Relaxed structures from a DFT study of an O vacancy in amorphous Ga-Zn oxide (Ga:Zn = 1:1)

They can include metastable forms and reference structures, such as a clean host or a free molecule. Learned potentials proposed many of the starting structures, and made any amorphous part.

A periodic cell (Ga36O89Zn36, charge +2), relaxed in HSE06:
161
Lattice="12.65 0 0 0 12.65 0 0 0 12.65" pbc="T T T"
O 7.103 9.848 0.096
O 5.315 0.524 0.346
O 8.029 7.043 0.279
Zn 10.584 0.071 0.41
Ga 3.751 12.274 0.638
O 7.548 1.802 0.748
Ga 3.518 4.441 0.688
O 4.108 10.49 0.694
Ga 6.681 8.171 0.799
Zn 2.57 9.265 0.798
Ga 5.792 2.228 0.887
Ga 9.005 2.837 0.933
Zn 11.59 9.747 1.015
O 0.883 10.477 0.988
Zn 7.189 12.438 0.977
O 10.561 1.871 1.143
O 2.442 2.944 1.054
O 10.6 5.697 1.07
Zn 9.737 7.503 1.166
O 0.891 6.153 1.407
O 11.264 11.557 1.901
O 3.884 5.605 2.053
Ga 12.036 5.507 2.21
O 3.18 0.251 2.303
O 0.473 0.958 2.339
O 11.064 8.456 2.28
Ga 0.425 11.727 2.334
O 2.623 8.27 2.43
Ga 2.171 1.779 2.474
O 8.832 3.688 2.532
Ga 2.316 6.493 2.51
O 6.179 8.286 2.549
Ga 11.655 2.163 2.571
O 5.328 2.411 2.669
O 12.459 3.789 2.741
O 6.248 11.811 2.706
Zn 5.298 6.597 3.043
Zn 5.21 10.046 3.103
Zn 4.935 0.524 3.193
O 8.94 7.071 3.193
Ga 8.426 5.27 3.388
Zn 10.168 11.814 3.417
O 8.623 0.298 3.51
O 6.579 5.172 3.453
O 11.711 6.274 3.919
Ga 10.597 7.763 3.868
Zn 2.043 9.364 3.869
O 0.792 10.844 3.904
Zn 8.731 2.204 3.971
Ga 5.896 3.561 4.006
Zn 7.687 8.533 4.027
O 1.971 5.667 4.128
O 9.054 10.286 4.059
Ga 7.555 11.533 4.124
O 10.74 2.044 4.164
O 2.148 2.433 4.178
Zn 0.965 3.926 4.342
O 3.736 10.239 4.401
O 6.516 10.006 4.64
O 4.694 6.971 4.916
O 9.121 4.744 5.021
O 4.461 0.786 5.13
O 7.149 2.691 5.083
O 4.475 3.769 5.171
O 11.298 12.005 5.248
Zn 10.941 4.811 5.307
Zn 0.695 6.622 5.316
Zn 3.494 5.469 5.351
Ga 3.429 2.292 5.495
O 1.966 8.248 5.505
O 10.705 8.457 5.588
Ga 0.391 11.428 5.603
Ga 11.052 1.163 5.733
O 7.566 7.515 5.675
Zn 3.931 8.766 5.745
Zn 10.036 10.277 5.747
Zn 3.525 11.745 5.669
Zn 6.23 1.132 5.934
O 0.055 4.667 5.853
O 7.314 12.181 5.99
O 1.745 12.581 6.113
Ga 5.976 6.896 6.246
Zn 8.476 6.01 6.351
Zn 6.405 10.361 6.509
O 12.292 1.982 6.727
O 9.57 1.354 6.817
O 4.55 10.754 7.003
Zn 7.188 3.519 7.107
O 2.64 2.413 7.212
O 6.665 5.431 7.246
O 3.067 5.466 7.225
O 0.002 7.03 7.224
Zn 1.157 8.626 7.208
O 0.377 10.41 7.163
Ga 1.152 1.236 7.318
O 10.112 5.991 7.285
Ga 10.926 7.635 7.265
Ga 8.624 12.501 7.303
O 5.003 7.968 7.399
O 9.502 10.905 7.439
O 6.08 2.053 7.599
Zn 0.146 5.04 7.72
O 7.133 9.562 8.045
Ga 2.993 3.962 8.302
Zn 3.421 7.019 8.291
Zn 10.207 2.409 8.387
Ga 8.825 9.648 8.726
Ga 0.996 11.183 8.732
O 0.405 0.302 8.809
O 8.603 3.649 8.774
O 2.195 8.384 8.782
O 10.304 8.492 8.76
Ga 4.425 11.055 8.79
O 7.891 0.199 8.931
O 11.418 3.968 8.901
Zn 9.889 5.206 9.008
O 2.718 11.675 9
Ga 6.345 1.112 9.123
O 1.399 4.412 9.089
Zn 5.888 5.488 9.079
Ga 5.974 8.48 9.097
O 4.553 4.11 9.25
O 5.061 12.601 9.596
O 4.744 6.957 9.789
O 10.323 1.225 9.909
O 7.532 7.957 9.959
O 4.991 9.781 9.972
Zn 3.259 0.422 10.222
Ga 0.092 3.774 10.192
Ga 12.02 0.791 10.32
O 0.632 10.285 10.288
O 9.036 10.56 10.281
Ga 1.355 8.595 10.375
Zn 9.103 12.487 10.422
O 6.512 2.36 10.527
Ga 7.932 3.562 10.512
O 3.242 2.263 10.64
O 7.029 5.157 10.64
Zn 10.879 8.115 10.639
O 9.793 6.215 10.743
Ga 4.803 3.146 10.775
O 0.38 2.169 10.957
O 0.019 7.511 10.967
Ga 7.957 6.667 11.121
Ga 3.934 7.034 11.472
O 12.29 4.761 11.649
O 2.579 8.306 11.729
O 11.861 12.285 11.7
O 9.206 3.705 11.917
Zn 5.209 9.84 11.869
Zn 0.898 11.398 11.882
Ga 10.543 5.044 12.014
O 2.922 5.544 11.965
Ga 8.764 10.182 12.031
O 2.412 0.011 12.058
Zn 1.931 2.013 12.066
Zn 0.952 6.204 12.098
O 5.206 7.863 12.447
O 10.211 9.033 12.361
O 8.818 12.009 12.528
O 5.022 3.618 12.578

A periodic cell (Ga36O89Zn36), relaxed in r2SCAN:
161
Lattice="12.65 0 0 0 12.65 0 0 0 12.65" pbc="T T T"
O 5.39 3.465 0.134
O 7.904 7.235 0.12
O 7.18 10.041 0.155
Zn 10.654 0.175 0.365
O 10.184 9.238 0.366
O 5.58 0.441 0.452
Ga 9.049 3.177 0.611
Ga 6.523 8.367 0.606
O 11.202 6.59 0.716
Ga 3.897 12.301 0.72
O 10.57 2.047 0.905
Ga 3.932 4.259 0.931
Zn 7.061 11.878 0.935
O 4.256 10.504 0.956
Ga 6.105 2.086 1.095
O 2.559 3.012 1.095
Zn 9.559 7.519 1.094
Zn 2.524 9.48 1.171
Zn 11.69 9.916 1.248
O 0.899 10.633 1.242
O 1.188 5.887 1.278
O 7.827 2.163 1.708
O 9.506 4.537 1.78
Ga 12.104 5.642 1.986
O 11.278 11.865 1.984
O 4.009 5.635 2.122
O 0.546 1.222 2.249
O 3.301 0.286 2.356
Ga 11.604 2.292 2.375
O 6.148 8.353 2.412
Ga 0.444 12.019 2.398
Ga 2.327 1.825 2.475
Ga 2.374 6.422 2.542
O 5.126 2.447 2.67
O 12.324 3.946 2.745
O 2.391 8.258 2.664
O 6.451 11.929 2.873
Zn 5.487 6.631 2.98
O 9.133 7.249 3.005
O 6.733 5.147 3.134
Ga 8.602 5.381 3.095
O 11.669 9.264 3.124
Zn 5.27 10.145 3.079
Zn 5.033 0.522 3.336
Zn 10.396 11.092 3.506
Zn 8.488 1.869 3.586
O 8.823 10.091 3.585
O 11.859 6.492 3.651
Zn 0.886 9.309 3.749
Ga 5.99 3.598 3.821
Ga 10.681 7.914 3.902
Zn 7.7 8.537 3.919
O 10.641 2.208 4.008
O 0.988 11.3 4.002
O 9.076 0.131 4.128
O 2.287 2.506 4.161
Zn 1.007 3.896 4.236
O 2.005 5.615 4.177
O 3.715 10.28 4.228
Ga 7.702 11.43 4.292
Zn 3.352 8.477 4.624
Zn 10.932 4.087 4.737
O 9.242 4.848 4.714
O 6.478 9.939 4.682
O 7.205 2.691 4.819
O 4.619 6.953 4.783
O 4.38 0.714 5.161
O 4.691 3.789 5.231
Zn 0.472 6.495 5.21
Ga 10.592 0.817 5.327
O 1.505 8.268 5.295
O 11.147 11.631 5.26
Zn 3.522 5.409 5.374
O 7.505 7.285 5.395
Ga 3.56 2.322 5.472
Zn 3.425 11.54 5.589
O 12.532 4.446 5.692
O 10.597 8.385 5.694
Ga 0.349 11.829 5.654
O 12.516 1.06 5.938
O 7.339 12.049 6.093
Zn 8.436 5.778 6.174
Ga 5.915 6.945 6.164
Zn 5.723 0.329 6.543
Zn 6.227 10.036 6.522
Zn 6.533 3.389 6.551
Zn 10.814 10.165 6.6
O 1.954 12.284 6.631
O 9.678 1.258 6.874
O 6.572 5.313 7.038
O 2.616 2.531 7.086
Zn 0.994 8.579 7.14
O 0.175 10.446 7.076
O 4.764 11.268 7.081
Ga 1.196 1.285 7.214
O 3.213 5.606 7.243
O 12.565 6.841 7.165
Ga 10.793 7.37 7.256
O 5.187 8.126 7.352
Ga 8.601 12.467 7.37
O 9.784 5.902 7.483
O 5.975 1.906 7.579
Zn 12.635 4.852 7.567
O 9.548 10.969 7.75
Zn 3.513 7.269 8.242
O 7.098 9.796 8.187
Ga 3.046 4.072 8.275
Zn 10.017 2.246 8.544
O 10.426 8.649 8.514
Ga 1.133 11.297 8.521
O 2.158 8.568 8.639
O 0.532 0.48 8.786
O 11.427 3.789 8.814
Ga 8.788 9.548 8.837
O 1.353 4.261 8.882
Ga 4.502 11.156 8.884
O 7.921 0.275 9.034
Zn 6.121 5.29 8.959
Ga 6.06 8.493 9.103
O 8.657 3.451 9.233
O 4.602 4.094 9.23
Zn 9.834 4.983 9.153
Ga 6.393 1.263 9.257
O 2.763 11.596 9.309
O 5.034 6.89 9.603
O 5.135 0.024 9.733
O 7.741 8.047 9.846
O 4.936 9.724 9.941
O 10.466 1.032 9.97
O 0.415 10.347 9.963
Ga 0.093 3.76 10.128
Zn 11.326 9.49 10.093
Zn 3.332 0.508 10.319
Ga 12.187 0.75 10.39
Ga 1.47 8.627 10.409
O 9.487 10.352 10.442
Zn 9.149 12.397 10.437
O 6.417 2.462 10.637
O 3.249 2.341 10.746
O 7.119 5.21 10.652
O 9.899 6.164 10.724
Ga 4.748 3.35 10.944
O 2.425 7.076 10.921
O 12.357 8.027 10.906
Ga 7.979 3.517 10.966
Ga 8.142 6.699 11.014
O 0.344 2.253 11.105
Ga 4.194 6.702 11.235
O 12.628 5.085 11.373
Ga 11.508 6.542 11.544
Zn 4.275 9.693 11.729
O 2.302 9.62 11.816
O 12.11 12.25 11.806
O 3.641 5.012 11.872
Zn 1.127 11.234 11.858
Zn 1.666 5.718 12.036
Zn 1.946 2.042 12.146
O 2.547 0.06 12.178
Ga 8.918 10.248 12.222
O 4.977 7.918 12.363
O 8.853 12.122 12.476

A periodic cell (Ga36O89Zn36), relaxed in HSE06:
161
Lattice="12.65 0 0 0 12.65 0 0 0 12.65" pbc="T T T"
O 5.38 3.458 0.129
O 7.902 7.243 0.112
O 7.191 10.039 0.162
Zn 10.659 0.178 0.368
O 10.185 9.237 0.364
O 5.585 0.444 0.463
Ga 9.046 3.178 0.619
Ga 6.525 8.371 0.606
O 11.199 6.569 0.708
Ga 3.902 12.306 0.718
O 10.57 2.05 0.916
Ga 3.929 4.257 0.927
O 4.248 10.514 0.936
Zn 7.058 11.871 0.935
Ga 6.109 2.092 1.091
O 2.561 3.009 1.093
Zn 9.561 7.513 1.086
Zn 2.525 9.494 1.175
O 0.897 10.639 1.248
O 1.188 5.888 1.285
Zn 11.682 9.916 1.264
O 7.827 2.158 1.707
O 9.485 4.539 1.784
Ga 12.108 5.647 1.986
O 11.277 11.861 1.989
O 4.004 5.634 2.114
O 3.306 0.298 2.347
O 0.544 1.218 2.256
Ga 11.606 2.291 2.379
O 6.15 8.349 2.41
Ga 0.437 12.017 2.403
Ga 2.321 1.825 2.47
Ga 2.376 6.423 2.541
O 5.14 2.453 2.666
O 12.314 3.95 2.742
O 2.387 8.256 2.661
O 6.451 11.927 2.882
Zn 5.483 6.627 2.982
O 9.143 7.251 3.003
O 6.733 5.149 3.14
Ga 8.599 5.388 3.101
O 11.667 9.261 3.131
Zn 5.288 10.139 3.104
Zn 5.034 0.531 3.329
Zn 10.395 11.1 3.519
Zn 8.483 1.862 3.588
O 11.865 6.501 3.643
O 8.823 10.101 3.59
Ga 5.992 3.601 3.82
Zn 0.882 9.31 3.751
Ga 10.682 7.913 3.903
Zn 7.709 8.543 3.925
O 10.654 2.198 4.013
O 0.976 11.301 4.005
O 9.078 0.133 4.141
O 2.286 2.514 4.15
Zn 1.007 3.908 4.226
O 2.011 5.62 4.175
O 3.728 10.27 4.239
Ga 7.705 11.433 4.297
Zn 3.341 8.47 4.624
Zn 10.93 4.079 4.726
O 9.249 4.863 4.713
O 6.495 9.942 4.695
O 7.21 2.706 4.815
O 4.621 6.951 4.789
O 4.384 0.721 5.157
O 4.686 3.78 5.222
Zn 0.47 6.496 5.206
Ga 10.597 0.817 5.338
O 1.5 8.269 5.298
O 11.151 11.635 5.269
Zn 3.529 5.408 5.374
O 7.499 7.282 5.391
Ga 3.553 2.32 5.461
Zn 3.436 11.543 5.59
O 12.528 4.449 5.683
O 10.594 8.385 5.691
Ga 0.35 11.832 5.659
O 12.516 1.054 5.953
O 7.342 12.058 6.094
Zn 8.432 5.781 6.173
Ga 5.917 6.944 6.166
Zn 5.723 0.335 6.542
Zn 6.526 3.384 6.547
Zn 6.234 10.049 6.532
Zn 10.814 10.169 6.609
O 1.955 12.287 6.616
O 9.681 1.252 6.879
O 6.564 5.311 7.035
O 2.616 2.523 7.077
Zn 0.984 8.574 7.143
O 0.182 10.453 7.083
O 4.77 11.273 7.084
Ga 1.206 1.272 7.215
O 3.213 5.6 7.242
O 12.549 6.841 7.158
Ga 10.783 7.373 7.25
O 5.194 8.113 7.36
Ga 8.601 12.468 7.372
O 9.765 5.922 7.494
O 5.983 1.904 7.584
Zn 12.629 4.851 7.557
O 9.537 10.967 7.75
Zn 3.517 7.263 8.248
O 7.103 9.783 8.19
Ga 3.042 4.068 8.267
O 10.424 8.658 8.501
Ga 1.124 11.294 8.533
Zn 10.019 2.242 8.554
O 2.143 8.544 8.645
O 0.542 0.477 8.788
O 11.427 3.798 8.812
Ga 8.787 9.547 8.84
O 1.35 4.247 8.864
Ga 4.5 11.157 8.882
O 7.919 0.274 9.035
Zn 6.104 5.294 8.961
Ga 6.06 8.493 9.105
O 8.666 3.446 9.248
O 4.588 4.096 9.232
Zn 9.829 4.982 9.15
Ga 6.395 1.26 9.259
O 2.763 11.597 9.291
O 5.029 6.894 9.614
O 5.137 0.021 9.726
O 7.737 8.042 9.844
O 4.938 9.728 9.934
O 10.476 1.013 9.959
O 0.411 10.341 9.965
Ga 0.094 3.766 10.116
Zn 11.326 9.475 10.087
Zn 3.342 0.501 10.321
Ga 12.193 0.756 10.388
Ga 1.464 8.62 10.414
O 9.483 10.341 10.444
Zn 9.151 12.388 10.432
O 6.412 2.466 10.63
O 7.125 5.211 10.643
O 3.253 2.338 10.742
O 9.896 6.164 10.724
Ga 4.744 3.347 10.939
O 2.43 7.084 10.942
O 12.354 8.015 10.902
Ga 7.972 3.519 10.967
Ga 8.14 6.699 11.012
O 0.346 2.262 11.088
Ga 4.194 6.704 11.244
O 12.636 5.09 11.356
Ga 11.505 6.532 11.538
Zn 4.263 9.684 11.719
O 2.293 9.616 11.814
O 12.124 12.267 11.807
O 3.644 5.016 11.876
Zn 1.132 11.237 11.865
Zn 1.664 5.723 12.041
Zn 1.948 2.043 12.135
O 2.559 0.064 12.174
Ga 8.922 10.246 12.223
O 4.985 7.921 12.359
O 8.863 12.114 12.47

A periodic cell (Ga36O89Zn36), relaxed in r2SCAN:
161
Lattice="12.65 0 0 0 12.65 0 0 0 12.65" pbc="T T T"
O 5.401 3.45 0.133
O 7.897 7.203 0.053
O 7.191 10.027 0.153
Zn 10.67 0.159 0.407
O 10.171 9.2 0.387
O 5.616 0.479 0.476
O 11.078 6.439 0.645
Ga 6.525 8.347 0.579
Ga 3.925 12.326 0.71
Ga 9.234 3.181 0.874
Ga 3.94 4.256 0.921
O 4.26 10.519 0.933
Zn 7.065 11.867 0.93
O 10.669 1.989 1.045
Ga 6.157 2.126 1.146
O 2.581 2.993 1.105
Zn 9.521 7.478 1.099
Zn 2.532 9.48 1.169
O 0.894 10.608 1.238
O 1.118 5.896 1.278
Zn 11.682 9.884 1.262
O 7.888 2.183 1.742
Ga 12.019 5.577 1.971
O 11.297 11.827 2.007
O 9.619 4.493 2.112
O 3.992 5.656 2.085
O 0.601 1.161 2.3
O 3.36 0.292 2.363
O 6.162 8.323 2.393
Ga 0.462 11.967 2.424
Ga 2.361 1.809 2.495
Ga 11.7 2.231 2.497
Ga 2.34 6.418 2.518
O 2.382 8.255 2.664
O 5.264 2.459 2.768
O 12.392 3.911 2.757
O 6.47 11.915 2.869
Zn 5.486 6.598 2.967
O 9.119 7.247 3.022
O 11.672 9.229 3.136
Zn 5.276 10.126 3.076
Zn 5.078 0.531 3.343
O 6.763 5.152 3.272
Ga 8.616 5.412 3.334
Zn 10.42 11.056 3.532
Zn 8.502 1.873 3.643
O 11.82 6.452 3.631
O 8.829 10.088 3.569
Zn 0.885 9.262 3.765
Ga 10.671 7.893 3.92
Zn 7.708 8.54 3.922
Ga 6.043 3.604 4.025
O 0.986 11.248 4.03
O 9.095 0.126 4.126
O 10.673 2.208 4.083
O 2.288 2.475 4.183
Zn 1.062 3.91 4.24
O 2.011 5.64 4.169
O 3.725 10.254 4.234
Ga 7.718 11.425 4.282
Zn 3.344 8.456 4.644
Zn 10.941 4.086 4.743
O 6.484 9.933 4.671
O 4.656 6.956 4.783
O 7.358 2.76 4.96
O 9.322 5 4.976
O 4.39 0.717 5.159
O 4.629 3.825 5.227
Zn 0.436 6.481 5.194
O 1.492 8.228 5.326
O 11.131 11.589 5.294
Ga 10.59 0.781 5.357
Zn 3.523 5.438 5.384
Ga 3.585 2.335 5.485
O 7.605 7.35 5.466
Zn 3.43 11.542 5.573
O 12.562 4.451 5.686
O 10.591 8.338 5.71
Ga 0.336 11.785 5.679
O 12.499 1.017 5.971
Ga 5.981 6.946 6.134
O 7.345 12.047 6.084
Zn 5.746 0.371 6.514
Zn 8.606 6.001 6.471
Zn 6.22 10.064 6.506
Zn 10.793 10.097 6.647
O 1.951 12.252 6.626
O 9.626 1.272 6.859
Zn 7.213 3.311 6.877
O 6.684 5.359 7.031
O 2.622 2.495 7.096
O 0.156 10.42 7.101
O 4.765 11.301 7.077
Ga 1.209 1.247 7.216
O 3.114 5.605 7.247
O 12.433 6.815 7.17
Zn 0.883 8.524 7.161
Ga 10.606 7.238 7.27
O 5.186 8.1 7.327
Ga 8.583 12.465 7.393
Zn 0.05 4.876 7.546
O 6.065 1.914 7.575
O 9.54 10.981 7.766
Zn 3.467 7.29 8.206
O 7.061 9.841 8.184
Ga 2.993 4.047 8.259
Zn 10.052 2.305 8.477
O 10.38 8.649 8.458
Ga 1.105 11.259 8.542
O 2.083 8.542 8.643
O 8.52 3.607 8.654
Zn 9.783 5.216 8.722
O 0.531 0.455 8.792
O 11.311 3.902 8.764
Zn 5.945 5.378 8.825
Ga 8.751 9.571 8.839
O 1.286 4.16 8.861
Ga 4.47 11.153 8.869
O 7.912 0.269 9.067
Ga 6.024 8.511 9.075
Ga 6.338 1.192 9.244
O 4.533 4.117 9.225
O 2.735 11.577 9.315
O 4.946 6.934 9.588
O 7.706 8.086 9.817
O 5.091 12.646 9.773
O 10.458 1.065 9.88
O 4.897 9.724 9.924
O 0.376 10.324 9.985
Ga 12.626 3.762 10.103
Zn 11.291 9.445 10.066
Zn 3.277 0.49 10.332
Ga 12.162 0.753 10.372
Ga 1.422 8.608 10.427
O 9.484 10.351 10.445
O 6.403 2.502 10.527
Ga 7.881 3.624 10.461
O 7.061 5.286 10.451
O 9.869 6.19 10.488
Zn 9.167 12.431 10.463
O 3.246 2.326 10.756
Ga 4.724 3.367 10.935
Ga 8.138 6.702 10.933
O 12.302 7.995 10.91
O 2.375 7.064 10.956
O 0.309 2.265 11.077
Ga 4.149 6.706 11.235
O 12.596 5.083 11.335
Ga 11.418 6.487 11.469
Zn 4.255 9.695 11.717
O 9.055 3.443 11.772
O 2.282 9.615 11.812
O 12.086 12.262 11.792
O 3.637 4.996 11.86
Zn 1.105 11.233 11.869
Zn 1.915 2.064 12.137
Zn 1.609 5.712 12.054
O 2.531 0.068 12.202
Ga 8.932 10.236 12.226
O 4.965 7.918 12.347
O 8.878 12.112 12.483

A periodic cell (Ga36O89Zn36), relaxed in HSE06:
161
Lattice="12.65 0 0 0 12.65 0 0 0 12.65" pbc="T T T"
O 5.391 3.443 0.129
O 7.893 7.209 0.051
O 7.2 10.025 0.16
Zn 10.674 0.158 0.41
O 10.17 9.199 0.386
O 5.619 0.479 0.484
O 11.083 6.427 0.645
Ga 6.525 8.351 0.582
Ga 3.929 12.33 0.708
Ga 9.229 3.175 0.875
Ga 3.937 4.255 0.916
O 4.252 10.528 0.913
Zn 7.062 11.861 0.932
O 10.664 1.988 1.053
Ga 6.158 2.128 1.141
O 2.58 2.994 1.103
Zn 9.523 7.471 1.093
Zn 2.533 9.495 1.171
O 0.89 10.615 1.242
O 1.126 5.899 1.281
Zn 11.673 9.881 1.278
O 7.885 2.177 1.738
Ga 12.036 5.589 1.971
O 11.294 11.821 2.011
O 9.594 4.487 2.108
O 3.99 5.656 2.074
O 0.595 1.159 2.303
O 3.36 0.305 2.351
O 6.163 8.32 2.393
Ga 0.453 11.966 2.427
Ga 2.352 1.809 2.488
Ga 11.699 2.235 2.497
Ga 2.347 6.422 2.517
O 12.382 3.916 2.749
O 2.378 8.255 2.66
O 5.276 2.461 2.762
O 6.468 11.915 2.878
Zn 5.485 6.594 2.971
O 9.129 7.246 3.021
O 11.668 9.225 3.144
Zn 5.293 10.122 3.103
Zn 5.074 0.54 3.335
O 6.763 5.151 3.273
Ga 8.613 5.414 3.33
Zn 10.42 11.061 3.545
Zn 8.5 1.872 3.643
O 11.83 6.461 3.623
O 8.827 10.1 3.571
Zn 0.882 9.264 3.765
Ga 10.673 7.887 3.924
Zn 7.717 8.547 3.926
Ga 6.041 3.605 4.02
O 0.973 11.25 4.03
O 9.096 0.132 4.14
O 10.687 2.201 4.086
O 2.285 2.483 4.17
Zn 1.059 3.922 4.227
O 2.017 5.643 4.164
O 3.735 10.248 4.245
Ga 7.721 11.43 4.285
Zn 3.335 8.452 4.644
Zn 10.939 4.083 4.734
O 6.5 9.94 4.685
O 4.655 6.955 4.789
O 7.356 2.77 4.954
O 9.325 5.001 4.964
O 4.393 0.725 5.156
O 4.623 3.816 5.213
Zn 0.439 6.481 5.193
O 1.487 8.229 5.326
O 11.135 11.594 5.301
Ga 10.595 0.781 5.364
Zn 3.529 5.435 5.382
Ga 3.574 2.333 5.473
O 7.59 7.344 5.456
Zn 3.442 11.545 5.578
O 12.561 4.454 5.676
O 10.584 8.337 5.71
Ga 0.337 11.788 5.681
O 12.501 1.012 5.981
Ga 5.977 6.948 6.139
O 7.35 12.053 6.088
Zn 5.748 0.378 6.509
Zn 8.591 5.995 6.45
Zn 6.238 10.086 6.518
O 1.952 12.255 6.611
Zn 10.795 10.102 6.65
O 9.635 1.26 6.866
Zn 7.192 3.313 6.874
O 6.673 5.361 7.034
O 2.618 2.491 7.086
O 0.162 10.426 7.105
O 4.772 11.308 7.08
Ga 1.215 1.235 7.215
O 3.123 5.601 7.244
O 12.426 6.815 7.166
Zn 0.883 8.522 7.162
Ga 10.606 7.241 7.267
O 5.191 8.089 7.339
Ga 8.586 12.462 7.397
Zn 0.037 4.874 7.538
O 6.071 1.908 7.583
O 9.532 10.974 7.767
Ga 2.992 4.046 8.249
Zn 3.471 7.285 8.215
O 7.068 9.829 8.191
Zn 10.047 2.302 8.486
O 10.376 8.646 8.456
Ga 1.093 11.259 8.553
O 8.523 3.606 8.667
Zn 9.788 5.207 8.749
O 2.072 8.52 8.65
O 0.532 0.453 8.79
O 11.318 3.9 8.764
O 1.286 4.161 8.845
Zn 5.936 5.381 8.833
Ga 8.752 9.565 8.845
Ga 4.466 11.155 8.866
O 7.912 0.268 9.067
Ga 6.024 8.513 9.077
Ga 6.342 1.19 9.248
O 4.523 4.117 9.224
O 2.733 11.584 9.294
O 4.946 6.937 9.6
O 7.701 8.08 9.818
O 5.095 12.643 9.766
O 10.462 1.056 9.879
O 4.896 9.728 9.915
O 0.373 10.318 9.986
Ga 12.637 3.768 10.092
Zn 11.291 9.432 10.063
Zn 3.291 0.485 10.334
Ga 12.164 0.761 10.37
O 7.068 5.286 10.449
Ga 1.419 8.604 10.431
O 9.481 10.34 10.448
O 6.395 2.506 10.52
Ga 7.874 3.624 10.464
O 9.866 6.194 10.503
Zn 9.169 12.421 10.459
O 3.25 2.324 10.753
Ga 4.718 3.367 10.93
Ga 8.133 6.704 10.936
O 12.303 7.987 10.912
O 2.383 7.075 10.976
O 0.315 2.272 11.061
Ga 4.152 6.709 11.244
O 12.602 5.088 11.321
Ga 11.419 6.482 11.472
Zn 4.245 9.688 11.707
O 9.034 3.43 11.779
O 2.274 9.614 11.809
O 12.097 12.277 11.79
O 3.644 5 11.86
Zn 1.108 11.236 11.875
Zn 1.92 2.062 12.129
Zn 1.608 5.717 12.053
O 2.543 0.071 12.196
Ga 8.935 10.234 12.228
O 4.973 7.922 12.345
O 8.887 12.104 12.48
